Relaxed surfaces of KAl3Mg2Si2O10F2 (C2)

Miller indices refer to the conventional cell with roughly a = 5.2 Å, b = 9.1 Å, c = 10.1 Å, beta = 100.0°. A slab's termination, or an adsorbate's site, needn't be the most stable one. Unless it was free, the lattice is the bulk crystal's, which may come from another functional.

A (001) slab (12 Al, 8 F, 4 K, 8 Mg, 40 O and 8 Si atoms), relaxed in r2SCAN with the first 46 atoms held:
80
Lattice="5.2987 0 0 0.0555 9.1454 0 0 0 35.5243" pbc="T T F"
Mg 0.953 1.456 12.771
Al 3.611 2.98 12.771
Mg 0.891 4.458 12.771
Mg 3.63 6.029 12.771
Al 0.989 7.553 12.771
Mg 3.568 9.031 12.771
F 4.371 1.51 13.697
O 4.39 4.388 13.737
F 1.749 6.082 13.697
O 1.769 8.96 13.737
O 1.989 2.944 13.832
O 4.666 7.517 13.832
Si 1.898 2.942 15.523
Al 4.494 4.445 15.509
Si 4.575 7.515 15.523
Al 1.873 9.018 15.509
O 1.423 1.483 16.001
O 0.818 4.051 15.957
O 4.1 6.056 16.001
O 3.495 8.624 15.957
O 3.346 3.305 16.118
O 0.724 7.877 16.118
K 4.514 1.37 17.762
K 1.892 5.943 17.762
O 2.972 3.957 19.407
O 0.35 8.53 19.407
O 0.429 3.218 19.523
O 3.106 7.791 19.523
O 2.339 1.399 19.568
O 5.016 5.971 19.568
Si 1.927 2.891 20.001
Al 4.536 4.372 20.015
Si 4.604 7.464 20.001
Al 1.915 8.945 20.015
O 1.975 2.969 21.692
O 4.652 7.541 21.692
F 4.562 1.176 21.827
O 4.434 4.311 21.788
F 1.941 5.749 21.827
O 1.812 8.884 21.788
Mg 2.727 1.255 22.753
Mg 0.168 2.826 22.753
Al 2.826 4.35 22.753
Mg 0.105 5.828 22.753
Mg 2.845 7.399 22.753
Al 0.204 8.923 22.753
K 5.266 0.036 8.215
O 3.84 2.462 9.376
O 1.12 7.176 9.424
O 1.235 1.876 9.544
O 3.917 6.477 9.52
O 3.038 0.005 9.558
O 0.502 4.614 9.618
Si 2.723 1.52 10.018
Al 0.034 3.028 10.029
Si 0.086 6.093 10.019
Al 2.685 7.538 10.041
O 2.769 1.593 11.704
O 0.136 6.186 11.715
O 5.217 2.938 11.805
F 2.729 4.373 11.847
O 2.597 7.512 11.81
F 0.103 8.959 11.835
O 0.924 1.182 23.718
F 3.583 2.88 23.678
O 3.604 5.758 23.715
F 0.967 7.453 23.689
O 1.214 4.324 23.81
O 3.878 8.882 23.819
Al 1.016 1.267 25.498
Si 1.115 4.31 25.505
Al 3.711 5.785 25.481
Si 3.786 8.887 25.507
O 0.033 5.43 25.918
O 2.588 0.751 25.965
O 0.639 2.866 25.957
O 3.398 7.405 26.016
O 5.17 0.116 26.106
O 2.512 4.76 26.144
K 1.14 7.312 27.308

A (001) slab (12 Al, 8 F, 4 K, 8 Mg, 40 O and 8 Si atoms), relaxed in r2SCAN:
80
Lattice="5.2709 0 0 0 9.1937 0 0 0 35.5243" pbc="T T F"
K 0.023 9.152 8.224
O 4.895 4.522 9.424
O 2.359 9.172 9.383
O 1.532 6.702 9.492
O 4.304 1.943 9.572
O 1.518 2.677 9.58
O 4.124 7.281 9.59
Si 0.046 3.113 10.021
Al 0.018 6.074 10.017
Si 2.643 7.712 10.016
Al 2.701 1.544 10.054
O 5.265 3.19 11.72
O 2.609 7.795 11.702
O 2.682 1.395 11.819
F 2.824 4.542 11.85
O 0.046 5.986 11.798
F 0.196 9.143 11.831
Al 1.846 0.019 12.779
Mg 4.485 1.556 12.776
Mg 1.843 2.994 12.78
Al 4.482 4.614 12.766
Mg 1.842 6.145 12.77
Mg 4.483 7.583 12.758
O 1.011 1.39 13.742
F 0.862 4.549 13.705
O 3.648 5.995 13.731
F 3.504 9.131 13.693
O 3.705 3.191 13.836
O 1.067 7.789 13.829
Al 1.013 1.513 15.515
Si 3.662 3.112 15.526
Al 3.649 6.112 15.504
Si 1.024 7.707 15.521
O 4.692 1.976 16.006
O 2.163 2.724 15.96
O 2.054 6.568 15.995
O 4.796 7.323 15.955
O 4.065 4.55 16.118
O 1.432 9.141 16.118
K 3.692 0.002 17.765
K 1.057 4.599 17.759
O 3.316 4.544 19.406
O 0.684 9.147 19.406
O 2.695 1.971 19.529
O 0.057 6.572 19.518
O 5.223 2.726 19.569
O 2.586 7.321 19.564
Al 1.1 1.515 20.02
Si 3.724 3.11 20.003
Al 3.735 6.11 20.009
Si 1.087 7.709 19.998
O 3.681 3.192 21.695
O 1.044 7.788 21.688
O 1.101 1.398 21.793
F 1.245 4.534 21.831
O 3.738 5.987 21.782
F 3.886 9.146 21.82
Al 2.902 4.616 22.745
Mg 0.264 6.153 22.748
Mg 2.906 7.591 22.744
Al 0.266 0.017 22.758
Mg 2.907 1.548 22.754
Mg 0.265 2.986 22.766
O 4.703 1.389 23.726
F 4.552 4.546 23.693
O 2.067 5.992 23.705
F 1.925 9.139 23.674
O 2.139 3.198 23.822
O 4.754 7.787 23.804
Al 4.731 1.477 25.508
Si 2.105 3.115 25.508
Al 2.047 6.141 25.47
Si 4.703 7.709 25.503
O 0.624 2.684 25.935
O 3.23 7.274 25.944
O 3.217 2.105 26.033
O 0.445 6.54 25.952
O 2.389 4.576 26.141
O 5.125 9.119 26.101
K 4.725 4.555 27.3

A (001) slab (6 Al, 4 F, 2 K, 4 Mg, 20 O and 4 Si atoms), relaxed in r2SCAN with the first 20 atoms held:
40
Lattice="5.2709 0 0 2.6355 4.5968 0 0 0 33.8798" pbc="T T F"
O 1.013 1.394 12.092
F 6.135 4.543 12.052
O 3.706 3.19 12.188
Al 1.014 1.513 13.865
Si 3.662 3.11 13.879
O 2.163 2.725 14.312
O 4.692 1.973 14.357
O 4.068 4.546 14.473
K 3.692 0 16.118
O 3.316 4.546 17.762
O 2.692 1.973 17.879
O 5.221 2.725 17.923
Al 1.099 1.513 18.371
Si 3.722 3.11 18.356
O 3.678 3.19 20.048
O 1.1 1.394 20.143
F 6.52 4.543 20.183
Al 0.267 0.018 21.109
Mg 2.903 1.551 21.109
Mg 5.538 2.99 21.109
O 4.943 4.534 7.76
O 4.26 1.996 7.927
O 6.787 2.688 7.999
Al 2.684 1.497 8.346
Si 5.301 3.11 8.363
O 2.679 1.383 10.148
O 5.249 3.2 10.074
F 2.83 4.546 10.202
Al 1.853 0.02 11.1
Mg 4.481 1.551 11.074
Mg 1.835 2.986 11.056
O 4.704 1.39 22.105
F 4.552 4.541 22.081
O 2.123 3.19 22.215
Al 4.708 1.51 23.856
Si 2.084 3.109 23.885
O 3.142 2.012 24.405
O 5.878 2.679 24.365
O 7.706 4.548 24.525
K 2.121 0 25.915
